Relaxed point defects in BaGe4O9 (P321)

Each is one defect in a periodic cell, named by the atoms that it adds and removes. Nearby atoms may have rearranged, and its site needn't be the most stable one. Unless it was free, the lattice is the bulk crystal's, which may come from another functional.

Ga in place of one Ge atom (Ba6GaGe23O54, charge +3), loosely relaxed in HSE06:
84
Lattice="0 0 -9.5087 5.8248 -10.0889 0 -5.8248 -10.0889 0" pbc="T T T"
Ge 0.1 -13.399 -9.029
O -0.133 -8.226 -8.768
O -1.266 -5.836 -8.801
O -1.717 -12.902 -8.673
O 1.397 -6.136 -8.651
O -0.205 -18.696 -8.527
O 4.571 -11.05 -8.508
O 1.121 -12.091 -8.432
O -4.407 -10.624 -8.431
O -3.275 -7.874 -8.07
O 2.589 -9.036 -8.015
O 0.872 -3.322 -8.008
O -0.139 -14.41 -7.468
Ge -2.11 -6.642 -7.511
Ge 0.982 -8.477 -7.444
Ge 1.313 -4.934 -7.362
Ge -4.815 -8.364 -7.29
Ge -4.539 -11.874 -7.185
Ge 3.732 -10.183 -7.243
O 2.756 -15.262 -7.054
O -2.822 -15.047 -6.834
Ge 1.02 -11.473 -6.781
Ga -1.887 -13.479 -6.679
O 0.19 -9.937 -6.744
Ge 1.075 -15.37 -6.582
O 0.345 -16.947 -6.525
O -2.91 -11.972 -6.493
O 2.723 -11.423 -6.353
O -1.302 -7.447 -6.188
O 1.398 -7.412 -6.123
O 0.075 -5.108 -6.114
O 4.551 -9.324 -5.961
O -4.428 -9.384 -5.923
O 0.058 -1.586 -5.924
O -0.164 -12.409 -5.846
Ge 0.023 -6.662 -5.081
O 1.206 -14.704 -4.955
Ba -2.024 -9.91 -4.927
Ba 3.77 -6.947 -4.883
Ba -1.678 -3.354 -4.883
Ge 0.025 -0.048 -4.845
O -1.651 -14.013 -4.698
Ge 0.129 -13.461 -4.315
O -0.141 -8.204 -4.014
O -1.257 -5.814 -4.023
O 1.406 -6.124 -3.905
O -0.192 -18.69 -3.762
O -1.745 -12.842 -3.775
O 4.587 -11.05 -3.735
O -4.382 -10.649 -3.678
O 1.226 -12.254 -3.631
O 2.577 -9.048 -3.282
O -3.282 -7.861 -3.305
O 0.843 -3.316 -3.279
Ge -2.111 -6.638 -2.751
O -0.186 -14.427 -2.679
Ge 0.975 -8.486 -2.7
Ge 1.288 -4.919 -2.638
Ge 1.007 -18.43 -2.515
Ge 3.72 -10.177 -2.489
Ge -4.568 -11.885 -2.44
O 2.749 -15.264 -2.279
O -2.805 -14.97 -2.158
Ge 1.013 -11.499 -2.057
O 0.162 -9.974 -2.069
Ge -1.844 -13.474 -1.938
Ge 1.074 -15.349 -1.785
O 0.361 -16.935 -1.705
O -2.946 -12.081 -1.668
O 2.698 -11.392 -1.572
O -1.283 -7.453 -1.444
O 1.408 -7.433 -1.372
O 0.109 -5.105 -1.348
O -0.243 -12.417 -1.156
O -4.427 -9.403 -1.181
O 4.553 -9.319 -1.217
O 0.057 -1.6 -1.164
Ge 0.036 -6.676 -0.324
O 1.237 -14.568 -0.218
O -1.7 -14.079 -0.092
Ba -2.03 -9.914 -0.15
Ba 3.767 -6.963 -0.082
Ba -1.671 -3.364 -0.111
Ge 0.015 -0.052 -0.094

Ga in place of one Ge atom (Ba6GaGe23O54, charge +2, atomic moments summing to 0.9 μB), loosely relaxed in HSE06:
84
Lattice="0 0 -9.5087 5.8248 -10.0889 0 -5.8248 -10.0889 0" pbc="T T T"
Ge 0.012 -13.431 -9.046
O -0.128 -8.214 -8.8
O -1.296 -5.846 -8.842
O 1.38 -6.096 -8.678
O -0.205 -18.694 -8.504
O 4.566 -11.038 -8.493
O -1.519 -12.536 -8.389
O 1.224 -12.24 -8.424
O -4.41 -10.629 -8.395
O -3.281 -7.9 -8.073
O 2.594 -9.031 -8.032
O 0.815 -3.297 -7.996
O -0.153 -14.459 -7.455
Ge 0.976 -8.496 -7.474
Ge -2.116 -6.658 -7.54
Ge 1.298 -4.907 -7.378
Ge -4.813 -8.37 -7.265
Ge 3.732 -10.162 -7.225
O 2.77 -15.28 -7.063
Ge -4.591 -11.869 -7.139
O -2.841 -14.998 -6.852
Ge 1.023 -11.513 -6.842
O 0.169 -9.978 -6.847
Ga -1.894 -13.418 -6.687
Ge 1.084 -15.363 -6.588
O 0.389 -16.958 -6.467
O -3.05 -12.025 -6.306
O 2.708 -11.382 -6.336
O -1.299 -7.483 -6.233
O 1.391 -7.43 -6.152
O 0.053 -5.121 -6.139
O -4.439 -9.4 -5.897
O 4.542 -9.286 -5.945
O -0.034 -1.557 -5.918
O -0.152 -12.379 -5.827
Ge 0.002 -6.684 -5.122
O 1.266 -14.653 -4.984
Ba -2.028 -9.953 -4.912
Ba 3.763 -6.899 -4.879
Ba -1.725 -3.357 -4.857
Ge 0.001 -0.038 -4.817
O -1.619 -14.016 -4.713
Ge 0.155 -13.451 -4.314
O -0.14 -8.229 -4.055
O -1.293 -5.845 -4.072
O 1.362 -6.145 -3.933
O -1.708 -12.871 -3.751
O -0.199 -18.677 -3.733
O 4.557 -11.031 -3.722
O 1.271 -12.262 -3.619
O -4.405 -10.662 -3.648
O 2.595 -8.996 -3.28
O -3.288 -7.889 -3.298
O 0.792 -3.316 -3.296
Ge -2.125 -6.648 -2.769
O -0.144 -14.454 -2.716
Ge 0.972 -8.459 -2.724
Ge 1.256 -4.924 -2.676
Ge 1.005 -18.43 -2.482
Ge 3.714 -10.14 -2.474
Ge -4.568 -11.917 -2.418
O 2.756 -15.273 -2.297
O -2.84 -15.006 -2.262
Ge 1.016 -11.489 -2.057
O 0.179 -9.952 -2.098
Ge -1.816 -13.568 -1.901
O 0.398 -16.933 -1.658
Ge 1.089 -15.33 -1.749
O -2.961 -12.174 -1.646
O 2.697 -11.344 -1.557
O -1.266 -7.465 -1.485
O 1.408 -7.407 -1.393
O 0.078 -5.095 -1.38
O -0.241 -12.37 -1.174
O -4.415 -9.413 -1.156
O 4.574 -9.3 -1.206
O 0.055 -1.606 -1.142
Ge 0.03 -6.661 -0.352
O -1.459 -14.293 -0.264
O 1.306 -14.504 -0.226
Ba -2.003 -9.977 -0.153
Ba 3.776 -6.901 -0.087
Ba -1.752 -3.35 -0.082
Ge 0.02 -0.053 -0.076

Ga in place of one Ge atom (Ba6GaGe23O54, charge +1), loosely relaxed in HSE06:
84
Lattice="0 0 -9.5087 5.8248 -10.0889 0 -5.8248 -10.0889 0" pbc="T T T"
Ge 0.197 -13.451 -9.113
O -0.062 -8.287 -8.929
O 1.318 -6.041 -8.92
O -1.335 -5.939 -8.947
O -0.206 -18.649 -8.481
O -4.448 -10.661 -8.478
O 4.598 -11.028 -8.424
O 2.655 -8.997 -8.074
O -3.328 -7.915 -8.105
O 0.692 -3.317 -8.12
O 1.331 -12.653 -7.932
O -0.228 -14.611 -7.677
Ge 0.99 -8.57 -7.565
Ge -2.158 -6.67 -7.593
O -2.11 -12.246 -7.518
Ge 1.159 -4.961 -7.547
Ge 1.036 -1.792 -7.275
Ge 0.99 -18.39 -7.216
O 2.73 -15.288 -7.178
Ge 3.746 -10.105 -7.191
O 2.836 -5.096 -7.063
O 0.188 -10.063 -7.014
Ga -1.798 -13.894 -6.716
Ge 1.073 -15.252 -6.571
Ge 1.046 -11.551 -6.593
O -3.145 -12.084 -6.46
O 0.442 -16.887 -6.38
O -1.314 -7.537 -6.327
O 1.365 -7.422 -6.3
O -0.08 -5.153 -6.316
O 2.74 -11.221 -6.196
O 4.628 -9.223 -5.958
O -4.405 -9.412 -5.925
O -0.031 -1.583 -5.901
O -0.025 -12.037 -5.317
Ge -0.005 -6.691 -5.25
O -1.29 -14.389 -5.094
O 1.379 -14.326 -5.141
Ge -5.777 -10.1 -4.821
Ba -1.924 -10.077 -4.841
Ba 3.816 -6.832 -4.827
Ba -1.862 -3.347 -4.772
O -0.074 -8.219 -4.17
O -1.301 -5.896 -4.19
Ge -0.007 -13.52 -4.146
O 1.355 -5.992 -4.139
O -0.142 -18.657 -3.709
O 4.605 -10.989 -3.711
O -4.377 -10.722 -3.701
O 2.658 -8.992 -3.363
O -3.259 -7.932 -3.366
O 0.656 -3.273 -3.291
O 1.408 -12.799 -3.138
O -1.235 -12.564 -3.082
O -0.159 -14.948 -2.921
Ge 1.003 -8.56 -2.836
Ge -2.073 -6.701 -2.849
Ge 1.138 -4.913 -2.78
Ge 3.75 -10.096 -2.459
Ge -4.755 -8.326 -2.463
Ge -4.744 -11.859 -2.404
O 0.176 -10.076 -2.392
O -2.965 -5.231 -2.365
O -2.993 -14.956 -2.209
Ge 1.032 -11.56 -1.968
Ge 1.168 -15.361 -1.889
Ge -2.087 -13.467 -1.843
O -1.28 -7.606 -1.574
O -0.093 -5.201 -1.561
O 2.71 -11.193 -1.497
O 1.39 -7.435 -1.55
O 0.665 -16.999 -1.448
O -3.284 -12.206 -1.431
O -4.429 -9.525 -1.221
O 4.562 -9.181 -1.194
O -0.175 -1.524 -1.189
O 0.045 -11.907 -0.543
Ge -0.014 -6.745 -0.486
O 1.431 -14.406 -0.425
O -1.365 -14.057 -0.325
Ge 5.794 -10.079 -0.086
Ba -2.016 -10.025 -0.084
Ba 3.79 -6.791 -0.112
Ba -1.796 -3.385 -0.105

Ga in place of one Ge atom (Ba6GaGe23O54, charge -1), loosely relaxed in HSE06:
84
Lattice="0 0 -9.5087 5.8248 -10.0889 0 -5.8248 -10.0889 0" pbc="T T T"
Ba -1.955 -10.126 -9.457
Ba 3.871 -6.703 -9.465
Ba -1.926 -3.334 -9.487
Ge 0.084 -13.448 -8.99
O -1.366 -5.945 -8.976
O -0.064 -8.251 -8.933
O 1.307 -5.984 -8.934
O -0.164 -18.618 -8.435
O 4.523 -10.972 -8.414
O -4.464 -10.688 -8.396
O 2.643 -8.959 -8.069
O -3.28 -7.974 -8.052
O 0.624 -3.259 -8.051
O 1.536 -12.801 -7.978
O -0.069 -14.999 -7.932
O -0.939 -12.47 -7.772
Ge 0.975 -8.577 -7.558
Ge -2.117 -6.698 -7.59
Ge 1.157 -4.898 -7.561
Ge -4.799 -8.319 -7.161
O -2.966 -14.998 -7.15
Ge -4.744 -11.877 -7.116
O 0.124 -10.073 -7.123
Ge 3.652 -10.121 -7.137
O -3.02 -5.253 -7.11
Ge 0.851 -11.677 -6.784
Ga -2.015 -13.493 -6.666
Ge 1.082 -15.289 -6.647
O -3.225 -12.145 -6.28
O -1.259 -7.582 -6.343
O 1.386 -7.425 -6.297
O -0.079 -5.175 -6.335
O 0.587 -16.947 -6.216
O 2.552 -11.182 -6.238
O -4.441 -9.479 -5.889
O 4.548 -9.214 -5.912
O -0.167 -1.55 -5.885
O -1.241 -14.335 -5.271
O 1.375 -14.271 -5.259
O 0.017 -11.942 -5.261
Ge 0.004 -6.702 -5.257
Ba 3.864 -13.409 -4.79
Ba -1.956 -10.145 -4.791
Ge 5.798 -10.1 -4.787
Ba 3.868 -6.734 -4.829
Ge -0.002 -13.502 -4.238
O -0.063 -8.228 -4.172
O 1.343 -5.969 -4.166
O -1.324 -5.92 -4.212
O -0.172 -18.652 -3.666
O 4.554 -10.986 -3.662
O -4.439 -10.704 -3.647
O 2.673 -8.948 -3.319
O -3.283 -7.961 -3.333
O 0.62 -3.254 -3.283
O 1.405 -12.823 -3.165
O -0.141 -14.998 -3.08
O -1.265 -12.594 -3.15
Ge -2.099 -6.709 -2.856
Ge 0.998 -8.564 -2.824
Ge 1.104 -4.901 -2.802
Ge -4.778 -11.859 -2.362
O 0.195 -10.096 -2.404
Ge 3.739 -10.063 -2.405
Ge -4.782 -8.331 -2.411
O -2.998 -5.246 -2.394
O -3.012 -14.953 -2.304
Ge 1.026 -11.608 -1.967
Ge 1.121 -15.306 -1.918
Ge -2.089 -13.485 -1.89
O -1.273 -7.602 -1.593
O 1.378 -7.414 -1.555
O -0.114 -5.185 -1.575
O 0.641 -16.96 -1.45
O 2.693 -11.185 -1.485
O -3.282 -12.218 -1.444
O -4.429 -9.512 -1.151
O 4.575 -9.165 -1.144
O -0.182 -1.53 -1.123
O 1.365 -14.251 -0.554
O 0.026 -11.924 -0.575
Ge -0.018 -6.723 -0.495
O -1.362 -14.154 -0.445
Ge 5.79 -10.083 -0.004

Ga in place of one Ge atom (Ba6GaGe23O54, atomic moments summing to 0.8 μB), loosely relaxed in HSE06:
84
Lattice="0 0 -9.5087 5.8248 -10.0889 0 -5.8248 -10.0889 0" pbc="T T T"
Ba -1.956 -10.098 -9.492
Ba 3.852 -6.744 -9.501
Ba -1.905 -3.339 -9.501
Ge 0.068 -13.435 -9
O -1.354 -5.94 -8.959
O -0.065 -8.246 -8.92
O 1.319 -5.986 -8.919
O -0.167 -18.63 -8.433
O 4.541 -10.986 -8.409
O -4.455 -10.686 -8.395
O 2.65 -8.968 -8.061
O -3.285 -7.962 -8.057
O 0.634 -3.266 -8.05
O 1.509 -12.791 -7.981
O -0.137 -14.953 -7.877
O -0.981 -12.44 -7.826
Ge 0.983 -8.579 -7.553
Ge -2.107 -6.707 -7.583
Ge 1.137 -4.91 -7.546
Ge -4.797 -8.34 -7.166
Ge -4.762 -11.875 -7.122
O 0.133 -10.072 -7.104
Ge 3.663 -10.133 -7.141
O -3.015 -5.251 -7.094
O 2.833 -4.905 -7.083
Ga -2.083 -13.444 -6.8
Ge 0.886 -11.655 -6.772
Ge 1.09 -15.325 -6.688
O -3.243 -12.143 -6.265
O -1.267 -7.592 -6.329
O 1.385 -7.42 -6.295
O -0.102 -5.18 -6.325
O 0.57 -16.96 -6.237
O 2.579 -11.205 -6.226
O -4.442 -9.488 -5.886
O 4.549 -9.228 -5.908
O -0.171 -1.558 -5.88
O -1.244 -14.292 -5.295
O 1.261 -14.28 -5.293
O 0.005 -11.953 -5.276
Ge -0.002 -6.707 -5.248
Ba 3.827 -6.843 -4.852
Ba 3.881 -13.423 -4.806
Ba -1.964 -10.109 -4.806
Ge 5.801 -10.113 -4.783
Ge 0.058 -13.426 -4.165
O -0.06 -8.23 -4.166
O 1.342 -5.976 -4.166
O -1.322 -5.919 -4.196
O -0.178 -18.663 -3.666
O 4.557 -10.998 -3.655
O -4.437 -10.706 -3.648
O 2.679 -8.949 -3.314
O -3.288 -7.951 -3.324
O 0.617 -3.261 -3.289
O -1.334 -12.64 -3.219
O -0.11 -14.951 -3.093
O 1.437 -12.758 -3.148
Ge 1.003 -8.554 -2.819
Ge -2.103 -6.703 -2.84
Ge 1.099 -4.907 -2.803
Ge -4.779 -11.866 -2.37
O 0.199 -10.083 -2.394
Ge 3.756 -10.059 -2.403
Ge -4.788 -8.333 -2.411
O -3.005 -5.239 -2.382
O 2.812 -4.873 -2.318
Ge 1.117 -15.317 -1.902
Ge -2.111 -13.494 -1.888
Ge 1.071 -11.55 -1.922
O -1.272 -7.597 -1.581
O -0.109 -5.185 -1.565
O 0.604 -16.959 -1.463
O 1.382 -7.412 -1.545
O -3.276 -12.213 -1.449
O 2.726 -11.162 -1.436
O -4.424 -9.506 -1.15
O 4.589 -9.163 -1.143
O -0.174 -1.529 -1.126
O 0.005 -11.939 -0.608
O 1.35 -14.271 -0.529
O -1.362 -14.169 -0.458
Ge -0.011 -6.72 -0.485
Ge 5.798 -10.087 -0.008
